Relaxed structures: Fm-3m PbSe(110) on R-3c PrAlO3(10-14)

3 cells of PbSe(110) on 2 of PrAlO3(10-14), with [1-1-2] along [20-2-1]; the film is strained by +0.2% and −0.1% in the plane and +0.0% along its normal. The learned potential PET-MAD placed the film on the substrate, for up to three pairs of terminations. DFT then relaxed up to 6 Å on each side of the interface, with the rest of the substrate held and the rest of the film rigid, and the same atoms of each slab alone.

The interface (28 Al, 84 O, 33 Pb, 28 Pr and 33 Se atoms), relaxed in r2SCAN+rVV10:
206
Lattice="0 7.5216 0 -10.6693 0 0 0 0 56" pbc="T T F"
O -8.996 3.665 7.19
O -3.661 3.665 7.19
O -7.012 7.427 7.192
O -1.678 7.427 7.192
Pr -8.011 1.765 8.146
Pr -2.676 1.765 8.146
Pr -7.994 5.529 8.146
Pr -2.659 5.529 8.146
O -10.628 1.766 8.161
O -5.293 1.766 8.161
O -5.375 5.53 8.159
O -0.04 5.53 8.159
Al -10.458 3.655 8.284
Al -5.123 3.655 8.284
Al -5.547 7.415 8.286
Al -0.212 7.415 8.286
O -6.769 3.612 9.304
O -1.434 3.612 9.304
O -9.237 7.373 9.309
O -3.902 7.373 9.309
O -9.479 3.704 9.794
O -4.144 3.704 9.794
O -6.528 7.465 9.796
O -1.194 7.465 9.796
Pr -10.66 1.772 10.901
O -8.099 1.779 10.881
Pr -5.325 1.772 10.901
O -2.764 1.779 10.881
Al -7.997 3.659 10.885
Al -2.663 3.659 10.885
O -7.904 5.539 10.882
Pr -5.345 5.533 10.901
O -2.569 5.539 10.882
Pr -0.01 5.533 10.901
Al -8.008 7.421 10.887
Al -2.673 7.421 10.887
O -6.546 3.567 12.095
O -1.211 3.567 12.095
O -9.458 7.328 12.097
O -4.124 7.328 12.097
O -6.798 0.008 12.375
O -1.463 0.008 12.375
O -9.207 3.768 12.376
O -3.872 3.768 12.376
O -10.449 1.789 13.568
Pr -8.002 1.789 13.568
O -5.114 1.789 13.568
Pr -2.667 1.789 13.568
Al -5.335 3.67 13.568
Al 0 3.67 13.568
Pr -8.002 5.55 13.568
O -5.555 5.55 13.568
Pr -2.667 5.55 13.568
O -0.22 5.55 13.568
Al -5.335 7.431 13.568
Al 0 7.431 13.568
O -6.778 3.525 14.784
O -1.444 3.525 14.784
O -9.226 7.286 14.784
O -3.891 7.286 14.784
O -6.558 0.077 15.003
O -1.224 0.077 15.003
O -9.446 3.837 15.003
O -4.111 3.837 15.003
O -8.222 1.812 16.219
Pr -5.335 1.812 16.219
O -2.888 1.812 16.219
Pr 0 1.812 16.219
Al -8.002 3.692 16.219
Al -2.667 3.692 16.219
O -7.782 5.573 16.219
Pr -5.335 5.573 16.219
O -2.447 5.573 16.219
Pr 0 5.573 16.219
Al -8.002 7.453 16.219
Al -2.667 7.453 16.219
O -6.558 3.548 17.435
O -1.224 3.548 17.435
O -9.446 7.308 17.435
O -4.111 7.308 17.435
O -6.778 0.099 17.654
O -1.444 0.099 17.654
O -9.226 3.86 17.654
O -3.891 3.86 17.654
O -10.449 1.835 18.87
Pr -8.002 1.835 18.87
O -5.114 1.835 18.87
Pr -2.667 1.835 18.87
Al -5.335 3.715 18.87
Al 0 3.715 18.87
Pr -8.002 5.596 18.87
O -5.555 5.596 18.87
Pr -2.667 5.596 18.87
O -0.22 5.596 18.87
Al -5.335 7.476 18.87
Al 0 7.476 18.87
O -6.812 3.6 20.05
O -1.496 3.61 20.034
O -9.173 7.369 20.02
O -3.848 7.363 20.053
O -6.518 0.095 20.36
O -1.187 0.073 20.373
O -9.48 3.841 20.352
O -4.15 3.845 20.377
O -8.144 1.864 21.541
Pr -5.297 1.864 21.541
O -2.795 1.855 21.536
Pr -0.013 1.879 21.507
Al -2.67 3.723 21.539
Al -7.989 3.752 21.531
Pr -10.666 5.635 21.503
O -7.857 5.618 21.504
Pr -5.369 5.622 21.533
Al -8.007 7.486 21.515
O -2.54 5.621 21.574
Al -2.67 7.508 21.56
O -6.49 3.659 22.643
O -1.171 3.721 22.592
O -9.53 7.45 22.562
O -4.159 7.41 22.641
O -6.807 0.013 23.099
O -9.184 3.879 23.095
O -1.507 0.075 23.187
O -3.85 3.764 23.176
Al -10.495 0.022 24.109
O -10.585 1.929 24.077
Pr -8.061 1.873 24.083
Al -0.149 3.783 24.061
Al -5.16 7.461 24.118
O -5.268 1.811 24.221
Al -5.516 3.718 24.204
O -5.453 5.612 24.206
Pr -2.624 5.594 24.163
O -0.04 5.673 24.177
Pr -7.988 5.665 24.325
Pr -2.647 1.91 24.457
O -9.02 0.07 25.126
O -1.514 3.809 25.229
O -7.019 3.579 25.269
O -3.77 7.422 25.328
Pb -6.155 1.645 27.01
Se -4.255 3.612 26.966
Se -0.946 1.014 27.109
Pb -9.76 3.781 27.275
Se -7.937 6.026 27.4
Pb -2.833 6.458 27.387
Pb -2.575 2.435 29.132
Pb -9.726 7.432 29.14
Se -4.582 0.048 29.229
Se -7.987 2.422 29.163
Se -0.775 4.849 29.259
Pb -6.154 4.949 29.251
Se -0.874 1.12 31.503
Pb -6.178 1.242 31.541
Se -4.369 3.609 31.542
Pb -9.736 3.708 31.488
Se -7.936 6.128 31.466
Pb -2.622 6.234 31.543
Se -7.954 2.402 33.616
Pb -2.619 2.402 33.616
Pb -6.176 4.909 33.616
Se -0.841 4.909 33.616
Pb -9.732 7.416 33.616
Se -4.397 7.416 33.616
Pb -6.176 1.148 35.789
Se -0.841 1.148 35.789
Pb -9.732 3.655 35.789
Se -4.397 3.655 35.789
Se -7.954 6.162 35.789
Pb -2.619 6.162 35.789
Se -7.954 2.402 37.961
Pb -2.619 2.402 37.961
Pb -6.176 4.909 37.961
Se -0.841 4.909 37.961
Pb -9.732 7.416 37.961
Se -4.397 7.416 37.961
Pb -6.176 1.148 40.133
Se -0.841 1.148 40.133
Pb -9.732 3.655 40.133
Se -4.397 3.655 40.133
Se -7.954 6.162 40.133
Pb -2.619 6.162 40.133
Se -7.954 2.402 42.306
Pb -2.619 2.402 42.306
Pb -6.176 4.909 42.306
Se -0.841 4.909 42.306
Pb -9.732 7.416 42.306
Se -4.397 7.416 42.306
Pb -6.18 1.144 44.386
Se -0.833 1.16 44.382
Pb -9.737 3.652 44.386
Se -4.389 3.667 44.382
Se -7.946 6.174 44.382
Pb -2.624 6.159 44.386
Se -7.962 2.385 46.77
Pb -2.624 2.405 46.786
Pb -6.181 4.912 46.786
Se -0.849 4.892 46.77
Pb -9.737 7.419 46.786
Se -4.405 7.4 46.77
Se -0.906 1.065 48.733
Pb -6.068 1.299 48.697
Se -4.463 3.572 48.733
Pb -9.624 3.806 48.697
Se -8.019 6.079 48.733
Pb -2.511 6.313 48.697

The strained slab of Fm-3m PbSe(110) alone (33 Pb and 33 Se atoms), relaxed in r2SCAN+rVV10:
66
Lattice="0 7.5216 0 -10.6693 0 0 0 0 34.56" pbc="T T F"
Pb -6.273 1.004 6.54
Se -0.768 1.236 6.511
Pb -9.828 3.511 6.54
Se -4.325 3.743 6.511
Pb -2.714 6.018 6.539
Se -7.881 6.25 6.511
Se -7.932 2.42 8.464
Pb -2.604 2.411 8.451
Pb -6.162 4.917 8.451
Se -0.819 4.927 8.464
Pb -9.717 7.425 8.451
Se -4.376 7.434 8.464
Pb -6.198 1.108 10.843
Pb -9.754 3.615 10.843
Pb -2.641 6.122 10.843
Se -0.771 1.231 10.853
Se -4.327 3.738 10.853
Se -7.884 6.245 10.853
Se -7.923 2.431 12.932
Pb -2.588 2.431 12.932
Pb -6.144 4.938 12.932
Se -0.81 4.938 12.932
Pb -9.701 7.445 12.932
Se -4.366 7.445 12.932
Pb -6.144 1.177 15.104
Se -0.81 1.177 15.104
Pb -9.701 3.685 15.104
Se -4.366 3.685 15.104
Se -7.923 6.192 15.104
Pb -2.588 6.192 15.104
Se -7.923 2.431 17.277
Pb -2.588 2.431 17.277
Pb -6.144 4.938 17.277
Se -0.81 4.938 17.277
Pb -9.701 7.445 17.277
Se -4.366 7.445 17.277
Pb -6.144 1.177 19.449
Se -0.81 1.177 19.449
Pb -9.701 3.685 19.449
Se -4.366 3.685 19.449
Se -7.923 6.192 19.449
Pb -2.588 6.192 19.449
Se -7.923 2.431 21.622
Pb -2.588 2.431 21.622
Pb -6.144 4.938 21.622
Se -0.81 4.938 21.622
Pb -9.701 7.445 21.622
Se -4.366 7.445 21.622
Pb -6.149 1.174 23.701
Se -0.802 1.189 23.697
Pb -9.706 3.681 23.701
Se -4.358 3.696 23.697
Se -7.915 6.204 23.697
Pb -2.593 6.188 23.701
Se -7.931 2.415 26.085
Pb -2.593 2.434 26.101
Pb -6.15 4.941 26.101
Se -0.818 4.922 26.085
Pb -9.706 7.449 26.101
Se -4.374 7.429 26.085
Se -0.875 1.094 28.049
Pb -6.036 1.328 28.013
Se -4.431 3.601 28.049
Pb -9.593 3.835 28.013
Se -7.988 6.108 28.049
Pb -2.48 6.343 28.013
